Relaxed surfaces of ErNi2Si2 (P4/nmm)

Miller indices refer to the conventional cell with roughly a = 4.0 Å, c = 9.2 Å. A slab's termination, or an adsorbate's site, needn't be the most stable one. Unless it was free, the lattice is the bulk crystal's, which may come from another functional.

A (112) slab (6 Er, 12 Ni and 12 Si atoms), relaxed in RPBE:
30
Lattice="5.5939 0 0 0 11.1286 0 0 0 21.3017" pbc="T T F"
Ni 0 4.349 7.807
Si 0 10.136 7.794
Si 1.614 2.774 8.161
Si 3.98 2.774 8.161
Er 2.797 11.085 8.291
Er 2.797 5.593 8.374
Ni 1.287 8.349 8.367
Ni 4.307 8.349 8.367
Ni 0 1.135 8.645
Si 0 6.463 8.684
Si 2.797 8.683 10.027
Ni 2.797 3.093 10.218
Er 0 4.084 10.536
Si 1.329 1.347 10.651
Si 4.265 1.347 10.651
Ni 1.341 6.911 10.651
Ni 4.253 6.911 10.651
Er 0 9.738 10.765
Ni 2.797 10.729 11.083
Si 2.797 5.139 11.274
Si 0 7.359 12.618
Ni 0 1.558 12.657
Ni 1.287 5.472 12.934
Ni 4.307 5.472 12.934
Er 2.797 8.229 12.927
Er 2.797 2.736 13.011
Si 1.614 11.048 13.141
Si 3.98 11.048 13.141
Si 0 3.685 13.508
Ni 0 9.473 13.495

A (112) slab with H added as an adsorbate (6 Er, 1 H, 12 Ni and 12 Si atoms), relaxed in RPBE with the first 18 atoms held:
31
Lattice="5.5939 0 0 0 11.1286 0 0 0 21.3017" pbc="T T F"
Si 0 10.136 6.544
Ni 0 4.349 6.557
Si 1.614 2.774 6.911
Si 3.98 2.774 6.911
Er 2.797 11.085 7.041
Er 2.797 5.593 7.124
Ni 1.287 8.349 7.117
Ni 4.307 8.349 7.117
Ni 0 1.135 7.395
Si 0 6.463 7.434
Si 2.797 8.683 8.777
Ni 2.797 3.093 8.968
Er 0 4.084 9.286
Si 1.329 1.347 9.401
Si 4.265 1.347 9.401
Ni 1.341 6.911 9.401
Ni 4.253 6.911 9.401
Er 0 9.738 9.515
Ni 2.797 10.736 9.827
Si 2.797 5.129 10
Ni 0 1.57 11.398
Si 0 7.351 11.359
Er 2.797 8.234 11.696
Er 2.797 2.732 11.771
Ni 1.355 5.505 11.763
Ni 4.239 5.505 11.763
Si 1.611 11.052 11.887
Si 3.983 11.052 11.887
Si 0 3.709 12.233
Ni 0 9.472 12.23
H 2.797 5.974 12.547

A (112) slab with H added as an adsorbate (6 Er, 1 H, 12 Ni and 12 Si atoms), relaxed in RPBE with the first 18 atoms held:
31
Lattice="5.5939 0 0 0 11.1286 0 0 0 21.3017" pbc="T T F"
Si 0 10.136 6.544
Ni 0 4.349 6.557
Si 1.614 2.774 6.911
Si 3.98 2.774 6.911
Er 2.797 11.085 7.041
Er 2.797 5.593 7.124
Ni 1.287 8.349 7.117
Ni 4.307 8.349 7.117
Ni 0 1.135 7.395
Si 0 6.463 7.434
Si 2.797 8.683 8.777
Ni 2.797 3.093 8.968
Er 0 4.084 9.286
Si 1.329 1.347 9.401
Si 4.265 1.347 9.401
Ni 1.341 6.911 9.401
Ni 4.253 6.911 9.401
Er 0 9.738 9.515
Ni 2.797 10.726 9.841
Si 2.797 5.148 10.015
Ni 0 1.541 11.368
Si 0 7.346 11.36
Er 2.797 2.72 11.743
Ni 1.281 5.452 11.668
Ni 4.313 5.452 11.668
Er 2.797 8.21 11.678
Si 1.604 11.045 11.899
Si 3.99 11.045 11.899
Ni 0 9.449 12.256
Si 0 3.668 12.448
H 0 3.467 13.962

A (112) slab with N added as an adsorbate (6 Er, 1 N, 12 Ni and 12 Si atoms), relaxed in RPBE with the first 18 atoms held:
31
Lattice="5.5939 0 0 0 11.1286 0 0 0 21.3017" pbc="T T F"
Si 0 10.136 6.544
Ni 0 4.349 6.557
Si 1.614 2.774 6.911
Si 3.98 2.774 6.911
Er 2.797 11.085 7.041
Er 2.797 5.593 7.124
Ni 1.287 8.349 7.117
Ni 4.307 8.349 7.117
Ni 0 1.135 7.395
Si 0 6.463 7.434
Si 2.797 8.683 8.777
Ni 2.797 3.093 8.968
Er 0 4.084 9.286
Si 1.329 1.347 9.401
Si 4.265 1.347 9.401
Ni 1.341 6.911 9.401
Ni 4.253 6.911 9.401
Er 0 9.738 9.515
Ni 2.797 10.706 9.934
Si 2.797 5.128 10.038
Ni 0 1.63 11.297
Si 0 7.311 11.347
Ni 1.299 5.464 11.704
Ni 4.295 5.464 11.704
Er 2.797 8.182 11.664
Er 2.797 2.718 11.879
Si 1.5 11.075 11.917
Si 4.094 11.075 11.917
Ni 0 9.414 12.229
Si 0 3.691 12.276
N 2.797 0.647 12.895

A (112) slab with N added as an adsorbate (6 Er, 1 N, 12 Ni and 12 Si atoms), relaxed in RPBE with the first 18 atoms held:
31
Lattice="5.5939 0 0 0 11.1286 0 0 0 21.3017" pbc="T T F"
Si 0 10.136 6.544
Ni 0 4.349 6.557
Si 1.614 2.774 6.911
Si 3.98 2.774 6.911
Er 2.797 11.085 7.041
Er 2.797 5.593 7.124
Ni 1.287 8.349 7.117
Ni 4.307 8.349 7.117
Ni 0 1.135 7.395
Si 0 6.463 7.434
Si 2.797 8.683 8.777
Ni 2.797 3.093 8.968
Er 0 4.084 9.286
Si 1.329 1.347 9.401
Si 4.265 1.347 9.401
Ni 1.341 6.911 9.401
Ni 4.253 6.911 9.401
Er 0 9.738 9.515
Ni 2.795 10.731 9.85
Si 2.807 5.145 9.976
Si 0.007 7.359 11.328
Ni 5.554 1.465 11.372
Ni 4.355 5.438 11.602
Ni 1.38 5.492 11.719
Er 2.795 8.231 11.675
Er 2.733 2.717 11.843
Si 1.609 11.012 11.927
Si 3.96 10.991 11.945
Ni 0.002 9.432 12.262
Si 5.467 3.557 12.383
N 1.396 4.071 12.95
